Relaxed surfaces of Sr2NiCu (P63/mmc)

Miller indices refer to the conventional cell with roughly a = 4.2 Å, c = 15.4 Å. A slab's termination, or an adsorbate's site, needn't be the most stable one. Unless it was free, the lattice is the bulk crystal's, which may come from another functional.

A (0001) slab (2 Cu, 2 Ni and 4 Sr atoms), relaxed in RPBE:
8
Lattice="4.1676 0 0 -2.0838 3.6092 0 0 0 27.2912" pbc="T T F"
Sr 2.084 1.203 7.595
Ni 0 0 9.589
Cu 0 2.406 9.603
Sr 2.084 1.203 11.683
Sr 0 2.406 15.608
Ni 0 0 17.702
Cu 2.084 1.203 17.689
Sr 0 2.406 19.696

A (0001) slab with CO added as an adsorbate (1 C, 6 Cu, 6 Ni, 1 O and 12 Sr atoms), relaxed in RPBE with the first 15 atoms held:
26
Lattice="0 7.2184 0 -6.2513 3.6092 0 0 0 27.2912" pbc="T T F"
Sr -2.084 1.203 6.345
Sr -4.168 4.812 6.345
Sr 0 4.812 6.345
Ni 0 0 8.339
Ni -2.084 3.609 8.339
Ni -4.168 7.218 8.339
Cu -4.168 2.406 8.353
Cu 0 2.406 8.353
Cu -2.084 6.015 8.353
Sr -2.084 1.203 10.433
Sr -4.168 4.812 10.433
Sr 0 4.812 10.433
Sr -4.168 2.406 14.358
Sr 0 2.406 14.358
Sr -2.084 6.015 14.358
Ni -6.248 3.611 16.393
Cu -4.16 4.817 16.413
Cu -0.002 4.804 16.403
Cu -2.092 8.424 16.403
Ni -2.088 3.608 16.455
Ni -4.171 7.215 16.455
Sr -0.01 2.375 18.456
Sr -2.036 6.043 18.468
Sr -4.2 9.631 18.456
C -0.17 7.119 20.063
O -5.432 4.083 20.477

A (0001) slab with CO added as an adsorbate (1 C, 6 Cu, 6 Ni, 1 O and 12 Sr atoms), relaxed in RPBE with the first 15 atoms held:
26
Lattice="0 7.2184 0 -6.2513 3.6092 0 0 0 27.2912" pbc="T T F"
Sr -2.084 1.203 6.345
Sr -4.168 4.812 6.345
Sr 0 4.812 6.345
Ni 0 0 8.339
Ni -2.084 3.609 8.339
Ni -4.168 7.218 8.339
Cu -4.168 2.406 8.353
Cu 0 2.406 8.353
Cu -2.084 6.015 8.353
Sr -2.084 1.203 10.433
Sr -4.168 4.812 10.433
Sr 0 4.812 10.433
Sr -4.168 2.406 14.358
Sr 0 2.406 14.358
Sr -2.084 6.015 14.358
Cu -2.074 1.209 16.44
Cu -4.165 4.807 16.413
Cu -0.004 4.818 16.413
Ni -4.156 7.225 16.357
Ni -6.249 3.609 16.464
Ni -2.084 3.612 16.463
Sr -2.122 6.022 18.44
Sr -6.174 6.061 18.443
Sr -4.182 9.589 18.44
C -4.505 7.028 20.549
O -4.174 7.219 21.659

A (0001) slab with CO added as an adsorbate (1 C, 6 Cu, 6 Ni, 1 O and 12 Sr atoms), relaxed in RPBE with the first 15 atoms held:
26
Lattice="0 7.2184 0 -6.2513 3.6092 0 0 0 27.2912" pbc="T T F"
Sr -2.084 1.203 6.345
Sr -4.168 4.812 6.345
Sr 0 4.812 6.345
Ni 0 0 8.339
Ni -2.084 3.609 8.339
Ni -4.168 7.218 8.339
Cu -4.168 2.406 8.353
Cu 0 2.406 8.353
Cu -2.084 6.015 8.353
Sr -2.084 1.203 10.433
Sr -4.168 4.812 10.433
Sr 0 4.812 10.433
Sr -4.168 2.406 14.358
Sr 0 2.406 14.358
Sr -2.084 6.015 14.358
Cu -2.081 1.205 16.422
Ni -2.09 3.613 16.434
Cu -4.171 4.814 16.422
Cu 0 4.809 16.422
Ni -4.162 7.222 16.434
Ni 0 7.212 16.434
Sr -4.168 2.406 18.43
Sr 0 2.406 18.426
Sr -2.084 6.015 18.43
C 0 2.406 21.269
O 0 2.406 22.424

A (0001) slab (2 Cu, 2 Ni and 4 Sr atoms), relaxed in r2SCAN:
8
Lattice="4.1676 0 0 -2.0838 3.6092 0 0 0 27.1865" pbc="T T F"
Sr 0 2.406 7.708
Ni 0 0 9.611
Cu 2.084 1.203 9.628
Sr 0 2.406 11.643
Sr 2.084 1.203 15.543
Ni 0 0 17.575
Cu 0 2.406 17.558
Sr 2.084 1.203 19.479

A (0001) slab with H added as an adsorbate (6 Cu, 1 H, 6 Ni and 12 Sr atoms), relaxed in r2SCAN with the first 12 atoms held:
25
Lattice="0 7.2184 0 -6.2513 3.6092 0 0 0 27.1865" pbc="T T F"
Sr -4.168 2.406 6.458
Sr 0 2.406 6.458
Sr -2.084 6.015 6.458
Ni 0 0 8.361
Cu -2.084 1.203 8.378
Ni -2.084 3.609 8.361
Cu -4.168 4.812 8.378
Cu 0 4.812 8.378
Ni -4.168 7.218 8.361
Sr -4.168 2.406 10.393
Sr 0 2.406 10.393
Sr -2.084 6.015 10.393
Sr -2.061 1.19 14.366
Sr -4.168 4.839 14.366
Sr -0.023 4.799 14.366
Cu -4.168 2.406 16.211
Ni -0.015 0.009 16.348
Ni -2.069 3.618 16.348
Ni -4.168 7.201 16.348
Cu 0 2.406 16.422
Cu -2.084 6.015 16.422
Sr -2.224 1.284 18.318
Sr -4.168 4.651 18.318
Sr -6.111 8.502 18.318
H -4.168 2.406 19.464

A (0001) slab with H added as an adsorbate (6 Cu, 1 H, 6 Ni and 12 Sr atoms), relaxed in r2SCAN with the first 12 atoms held:
25
Lattice="0 7.2184 0 -6.2513 3.6092 0 0 0 27.1865" pbc="T T F"
Sr -4.168 2.406 6.458
Sr 0 2.406 6.458
Sr -2.084 6.015 6.458
Ni 0 0 8.361
Cu -2.084 1.203 8.378
Ni -2.084 3.609 8.361
Cu -4.168 4.812 8.378
Cu 0 4.812 8.378
Ni -4.168 7.218 8.361
Sr -4.168 2.406 10.393
Sr 0 2.406 10.393
Sr -2.084 6.015 10.393
Sr -2.061 1.233 14.363
Sr -4.137 4.842 14.363
Sr -6.225 8.445 14.363
Ni -6.224 3.64 16.216
Cu -6.223 6.075 16.35
Cu -4.115 2.423 16.351
Ni -2.056 3.639 16.418
Cu -2.083 6.03 16.351
Ni -4.139 7.25 16.416
Sr -1.925 1.159 18.321
Sr -4.27 4.768 18.321
Sr -6.223 8.603 18.321
H -6.223 3.64 19.461

A (0001) slab with H added as an adsorbate (6 Cu, 1 H, 6 Ni and 12 Sr atoms), relaxed in r2SCAN with the first 12 atoms held:
25
Lattice="0 7.2184 0 -6.2513 3.6092 0 0 0 27.1865" pbc="T T F"
Sr -4.168 2.406 6.458
Sr 0 2.406 6.458
Sr -2.084 6.015 6.458
Ni 0 0 8.361
Cu -2.084 1.203 8.378
Ni -2.084 3.609 8.361
Cu -4.168 4.812 8.378
Cu 0 4.812 8.378
Ni -4.168 7.218 8.361
Sr -4.168 2.406 10.393
Sr 0 2.406 10.393
Sr -2.084 6.015 10.393
Sr -2.084 1.221 14.351
Sr -4.152 4.804 14.351
Sr -0.015 4.804 14.351
Ni 0 0 16.342
Cu -6.236 6.006 16.33
Cu -2.084 6.033 16.33
Ni -4.168 7.218 16.342
Cu -4.183 9.616 16.33
Ni -2.084 3.609 16.572
H -2.084 3.609 18.225
Sr -4.19 4.825 18.291
Sr -6.229 8.434 18.291
Sr -2.084 8.396 18.291

A (0001) slab with Cl added as an adsorbate (1 Cl, 6 Cu, 6 Ni and 12 Sr atoms), relaxed in r2SCAN with the first 12 atoms held:
25
Lattice="0 7.2184 0 -6.2513 3.6092 0 0 0 27.1865" pbc="T T F"
Sr -4.168 2.406 6.458
Sr 0 2.406 6.458
Sr -2.084 6.015 6.458
Ni 0 0 8.361
Cu -2.084 1.203 8.378
Ni -2.084 3.609 8.361
Cu -4.168 4.812 8.378
Cu 0 4.812 8.378
Ni -4.168 7.218 8.361
Sr -4.168 2.406 10.393
Sr 0 2.406 10.393
Sr -2.084 6.015 10.393
Sr -2.065 1.192 14.374
Sr -4.168 4.834 14.374
Sr -0.018 4.802 14.374
Cu -4.168 2.406 16.253
Ni -0.005 0.003 16.369
Cu 0 2.406 16.417
Ni -2.078 3.612 16.369
Cu -2.084 6.015 16.417
Ni -4.168 7.212 16.369
Sr -2.174 1.255 18.312
Sr -4.168 4.708 18.312
Sr -6.161 8.474 18.312
Cl -4.168 2.406 20.184

A (0001) slab with Cl added as an adsorbate (1 Cl, 6 Cu, 6 Ni and 12 Sr atoms), relaxed in r2SCAN with the first 12 atoms held:
25
Lattice="0 7.2184 0 -6.2513 3.6092 0 0 0 27.1865" pbc="T T F"
Sr -4.168 2.406 6.458
Sr 0 2.406 6.458
Sr -2.084 6.015 6.458
Ni 0 0 8.361
Cu -2.084 1.203 8.378
Ni -2.084 3.609 8.361
Cu -4.168 4.812 8.378
Cu 0 4.812 8.378
Ni -4.168 7.218 8.361
Sr -4.168 2.406 10.393
Sr 0 2.406 10.393
Sr -2.084 6.015 10.393
Sr -2.09 1.207 14.373
Sr -4.161 4.816 14.373
Sr 0 4.805 14.373
Ni 0 0 16.257
Cu -4.153 2.398 16.366
Cu 0 2.423 16.366
Ni -2.084 3.609 16.42
Cu -2.098 6.007 16.366
Ni -4.168 7.218 16.42
Sr -2.001 1.155 18.313
Sr -4.251 4.764 18.313
Sr 0 4.908 18.313
Cl 0 0 20.181

A (0001) slab with N added as an adsorbate (6 Cu, 1 N, 6 Ni and 12 Sr atoms), relaxed in r2SCAN with the first 12 atoms held:
25
Lattice="0 7.2184 0 -6.2513 3.6092 0 0 0 27.1865" pbc="T T F"
Sr -4.168 2.406 6.458
Sr 0 2.406 6.458
Sr -2.084 6.015 6.458
Ni 0 0 8.361
Cu -2.084 1.203 8.378
Ni -2.084 3.609 8.361
Cu -4.168 4.812 8.378
Cu 0 4.812 8.378
Ni -4.168 7.218 8.361
Sr -4.168 2.406 10.393
Sr 0 2.406 10.393
Sr -2.084 6.015 10.393
Sr -2.089 1.206 14.383
Sr -4.163 4.815 14.383
Sr 0 4.807 14.383
Cu -4.139 2.389 16.302
Cu 0 2.44 16.302
Cu -2.113 5.999 16.302
Ni -2.084 3.609 16.409
Ni -4.168 7.218 16.409
Ni 0 0 16.482
N 0 0 18.263
Sr -2.059 1.189 18.441
Sr -4.192 4.798 18.441
Sr 0 4.841 18.441

A (0001) slab with N added as an adsorbate (6 Cu, 1 N, 6 Ni and 12 Sr atoms), relaxed in r2SCAN with the first 12 atoms held:
25
Lattice="0 7.2184 0 -6.2513 3.6092 0 0 0 27.1865" pbc="T T F"
Sr -4.168 2.406 6.458
Sr 0 2.406 6.458
Sr -2.084 6.015 6.458
Ni 0 0 8.361
Cu -2.084 1.203 8.378
Ni -2.084 3.609 8.361
Cu -4.168 4.812 8.378
Cu 0 4.812 8.378
Ni -4.168 7.218 8.361
Sr -4.168 2.406 10.393
Sr 0 2.406 10.393
Sr -2.084 6.015 10.393
Sr -2.105 1.215 14.389
Sr -4.168 4.788 14.389
Sr -6.23 8.434 14.389
Ni -0.054 0.031 16.26
Ni -2.03 3.64 16.26
Ni -4.168 7.156 16.26
Cu 0 2.406 16.409
Cu -2.084 6.015 16.409
Cu -4.168 2.406 16.503
Sr -2.141 1.236 18.448
N -4.168 2.406 18.427
Sr -4.168 4.746 18.448
Sr -6.194 8.455 18.448

A (0001) slab with O added as an adsorbate (6 Cu, 6 Ni, 1 O and 12 Sr atoms), relaxed in r2SCAN with the first 12 atoms held:
25
Lattice="0 7.2184 0 -6.2513 3.6092 0 0 0 27.1865" pbc="T T F"
Sr -4.168 2.406 6.458
Sr 0 2.406 6.458
Sr -2.084 6.015 6.458
Ni 0 0 8.361
Cu -2.084 1.203 8.378
Ni -2.084 3.609 8.361
Cu -4.168 4.812 8.378
Cu 0 4.812 8.378
Ni -4.168 7.218 8.361
Sr -4.168 2.406 10.393
Sr 0 2.406 10.393
Sr -2.084 6.015 10.393
Sr -4.143 4.798 14.378
Sr 0 4.841 14.378
Sr -2.109 8.407 14.378
Cu 0 2.406 16.182
Ni -2.121 3.631 16.302
Ni -4.13 7.24 16.302
Ni 0 7.176 16.302
Cu -4.168 2.406 16.449
Cu -2.084 6.015 16.449
Sr -1.863 1.331 18.418
Sr 0 4.557 18.418
Sr -4.389 4.94 18.418
O 0 2.406 19.202

A (0001) slab with O added as an adsorbate (6 Cu, 6 Ni, 1 O and 12 Sr atoms), relaxed in r2SCAN with the first 12 atoms held:
25
Lattice="0 7.2184 0 -6.2513 3.6092 0 0 0 27.1865" pbc="T T F"
Sr -4.168 2.406 6.458
Sr 0 2.406 6.458
Sr -2.084 6.015 6.458
Ni 0 0 8.361
Cu -2.084 1.203 8.378
Ni -2.084 3.609 8.361
Cu -4.168 4.812 8.378
Cu 0 4.812 8.378
Ni -4.168 7.218 8.361
Sr -4.168 2.406 10.393
Sr 0 2.406 10.393
Sr -2.084 6.015 10.393
Sr -2.08 1.201 14.376
Sr -4.171 4.81 14.376
Sr 0 4.816 14.376
Ni 0 0 16.189
Cu -4.131 2.385 16.335
Cu 0 2.448 16.335
Cu -2.12 5.994 16.335
Ni -2.084 3.609 16.424
Ni -4.168 7.218 16.424
Sr -1.881 1.086 18.432
Sr -4.37 4.695 18.432
Sr 0 5.046 18.432
O 0 0 19.165

A (0001) slab with CO2H added as an adsorbate (1 C, 6 Cu, 1 H, 6 Ni, 2 O and 12 Sr atoms), relaxed in r2SCAN with the first 12 atoms held:
28
Lattice="0 7.2184 0 -6.2513 3.6092 0 0 0 27.1865" pbc="T T F"
Sr -4.168 2.406 6.458
Sr 0 2.406 6.458
Sr -2.084 6.015 6.458
Ni 0 0 8.361
Cu -2.084 1.203 8.378
Ni -2.084 3.609 8.361
Cu -4.168 4.812 8.378
Cu 0 4.812 8.378
Ni -4.168 7.218 8.361
Sr -4.168 2.406 10.393
Sr 0 2.406 10.393
Sr -2.084 6.015 10.393
Sr -2.061 1.214 14.37
Sr -4.138 4.812 14.368
Sr -6.215 8.41 14.37
Ni -6.22 3.609 16.256
Cu -2.069 6.006 16.319
Cu -4.123 2.4 16.376
Ni -2.045 3.605 16.411
Cu -6.219 6.03 16.377
Ni -4.137 7.227 16.411
Sr -4.195 4.778 18.316
Sr -0.009 4.93 18.319
Sr -1.971 8.328 18.319
O -0.797 6.741 20.032
C -5.97 3.752 20.293
O -5.728 3.892 21.614
H -0.213 7.077 22.101

A (0001) slab with CO2H added as an adsorbate (1 C, 6 Cu, 1 H, 6 Ni, 2 O and 12 Sr atoms), relaxed in r2SCAN with the first 12 atoms held:
28
Lattice="0 7.2184 0 -6.2513 3.6092 0 0 0 27.1865" pbc="T T F"
Sr -4.168 2.406 6.458
Sr 0 2.406 6.458
Sr -2.084 6.015 6.458
Ni 0 0 8.361
Cu -2.084 1.203 8.378
Ni -2.084 3.609 8.361
Cu -4.168 4.812 8.378
Cu 0 4.812 8.378
Ni -4.168 7.218 8.361
Sr -4.168 2.406 10.393
Sr 0 2.406 10.393
Sr -2.084 6.015 10.393
Sr -2.062 1.195 14.372
Sr -4.168 4.838 14.369
Sr -0.022 4.805 14.372
Cu -4.168 2.416 16.232
Ni -4.168 7.213 16.344
Ni -2.067 3.614 16.364
Cu -6.249 6.015 16.418
Cu -2.086 6.015 16.418
Ni -0.016 7.223 16.364
Sr -4.168 4.697 18.333
Sr -6.125 8.481 18.312
Sr -2.21 8.481 18.312
O -4.168 9.404 19.737
C -4.168 3.144 20.569
O -4.168 2.68 21.842
H -4.168 3.459 22.41

A (0001) slab with CO2H added as an adsorbate (1 C, 6 Cu, 1 H, 6 Ni, 2 O and 12 Sr atoms), relaxed in r2SCAN with the first 12 atoms held:
28
Lattice="0 7.2184 0 -6.2513 3.6092 0 0 0 27.1865" pbc="T T F"
Sr -4.168 2.406 6.458
Sr 0 2.406 6.458
Sr -2.084 6.015 6.458
Ni 0 0 8.361
Cu -2.084 1.203 8.378
Ni -2.084 3.609 8.361
Cu -4.168 4.812 8.378
Cu 0 4.812 8.378
Ni -4.168 7.218 8.361
Sr -4.168 2.406 10.393
Sr 0 2.406 10.393
Sr -2.084 6.015 10.393
Sr -4.157 4.8 14.371
Sr -0.016 4.825 14.368
Sr -2.108 8.419 14.368
Cu -0.018 2.41 16.28
Ni -4.171 7.22 16.32
Ni -0.009 7.211 16.32
Cu -4.169 2.415 16.404
Ni -2.095 3.609 16.422
Cu -2.098 6.003 16.404
Sr -2.011 1.18 18.303
Sr -4.312 4.889 18.33
Sr -6.201 8.36 18.304
O -0.212 1.233 20.121
O -5.351 6.774 20.121
C -6.027 5.877 20.694
H -6.228 5.993 21.774

A (0001) slab with CO2H added as an adsorbate (1 C, 6 Cu, 1 H, 6 Ni, 2 O and 12 Sr atoms), relaxed in r2SCAN with the first 12 atoms held:
28
Lattice="0 7.2184 0 -6.2513 3.6092 0 0 0 27.1865" pbc="T T F"
Sr -4.168 2.406 6.458
Sr 0 2.406 6.458
Sr -2.084 6.015 6.458
Ni 0 0 8.361
Cu -2.084 1.203 8.378
Ni -2.084 3.609 8.361
Cu -4.168 4.812 8.378
Cu 0 4.812 8.378
Ni -4.168 7.218 8.361
Sr -4.168 2.406 10.393
Sr 0 2.406 10.393
Sr -2.084 6.015 10.393
Sr -2.063 1.225 14.372
Sr -0.021 4.834 14.372
Sr -4.168 4.864 14.373
Cu -4.168 2.448 16.249
Ni -4.168 7.245 16.343
Ni -0.014 0.03 16.379
Cu 0 2.432 16.417
Ni -2.07 3.639 16.379
Cu -2.083 6.041 16.417
Sr -4.168 4.756 18.341
Sr -6.122 8.494 18.304
Sr -2.213 8.494 18.304
O -4.168 9.231 19.864
O -4.168 4.043 20.8
C -4.168 2.807 20.87
H -4.168 9.55 21.868

A (0001) slab with S added as an adsorbate (6 Cu, 6 Ni, 1 S and 12 Sr atoms), relaxed in r2SCAN with the first 12 atoms held:
25
Lattice="0 7.2184 0 -6.2513 3.6092 0 0 0 27.1865" pbc="T T F"
Sr -4.168 2.406 6.458
Sr 0 2.406 6.458
Sr -2.084 6.015 6.458
Ni 0 0 8.361
Cu -2.084 1.203 8.378
Ni -2.084 3.609 8.361
Cu -4.168 4.812 8.378
Cu 0 4.812 8.378
Ni -4.168 7.218 8.361
Sr -4.168 2.406 10.393
Sr 0 2.406 10.393
Sr -2.084 6.015 10.393
Sr -2.081 1.201 14.379
Sr -4.171 4.811 14.379
Sr 0 4.816 14.379
Ni 0 0 16.232
Cu -4.149 2.395 16.347
Cu 0 2.428 16.347
Cu -2.103 6.005 16.347
Ni -2.084 3.609 16.407
Ni -4.168 7.218 16.407
Sr -1.993 1.151 18.387
Sr -4.258 4.76 18.387
Sr 0 4.917 18.387
S 0 0 20.001

A (0001) slab with N added as an adsorbate (6 Cu, 1 N, 6 Ni and 12 Sr atoms), relaxed in RPBE with the first 15 atoms held:
25
Lattice="0 7.2184 0 -6.2513 3.6092 0 0 0 27.2912" pbc="T T F"
Sr -2.084 1.203 6.345
Sr -4.168 4.812 6.345
Sr 0 4.812 6.345
Ni 0 0 8.339
Ni -2.084 3.609 8.339
Ni -4.168 7.218 8.339
Cu -4.168 2.406 8.353
Cu 0 2.406 8.353
Cu -2.084 6.015 8.353
Sr -2.084 1.203 10.433
Sr -4.168 4.812 10.433
Sr 0 4.812 10.433
Sr -4.168 2.406 14.358
Sr 0 2.406 14.358
Sr -2.084 6.015 14.358
Cu -4.188 4.824 16.35
Cu -6.231 8.433 16.35
Cu -2.084 8.398 16.35
Ni 0 0 16.454
Ni -4.168 7.218 16.454
Ni -2.084 3.609 16.61
N -2.084 3.609 18.44
Sr -4.154 2.414 18.582
Sr -0.014 2.414 18.582
Sr -2.084 5.999 18.582

A (0001) slab with N added as an adsorbate (6 Cu, 1 N, 6 Ni and 12 Sr atoms), relaxed in RPBE with the first 15 atoms held:
25
Lattice="0 7.2184 0 -6.2513 3.6092 0 0 0 27.2912" pbc="T T F"
Sr -2.084 1.203 6.345
Sr -4.168 4.812 6.345
Sr 0 4.812 6.345
Ni 0 0 8.339
Ni -2.084 3.609 8.339
Ni -4.168 7.218 8.339
Cu -4.168 2.406 8.353
Cu 0 2.406 8.353
Cu -2.084 6.015 8.353
Sr -2.084 1.203 10.433
Sr -4.168 4.812 10.433
Sr 0 4.812 10.433
Sr -4.168 2.406 14.358
Sr 0 2.406 14.358
Sr -2.084 6.015 14.358
Ni -6.214 3.588 16.29
Ni -2.084 3.652 16.29
Ni -4.205 7.197 16.29
Cu -4.168 4.812 16.454
Cu 0 4.812 16.454
Cu -2.084 1.203 16.595
N -2.084 1.203 18.584
Sr -4.12 2.378 18.577
Sr -0.048 2.378 18.577
Sr -2.084 6.071 18.577

A (0001) slab (2 Cu, 2 Ni and 4 Sr atoms), relaxed in r2SCAN+rVV10:
8
Lattice="4.1676 0 0 -2.0838 3.6092 0 0 0 27.1805" pbc="T T F"
Sr 0 2.406 7.75
Ni 0 0 9.65
Cu 2.084 1.203 9.662
Sr 0 2.406 11.664
Sr 2.084 1.203 15.516
Ni 0 0 17.53
Cu 0 2.406 17.518
Sr 2.084 1.203 19.43
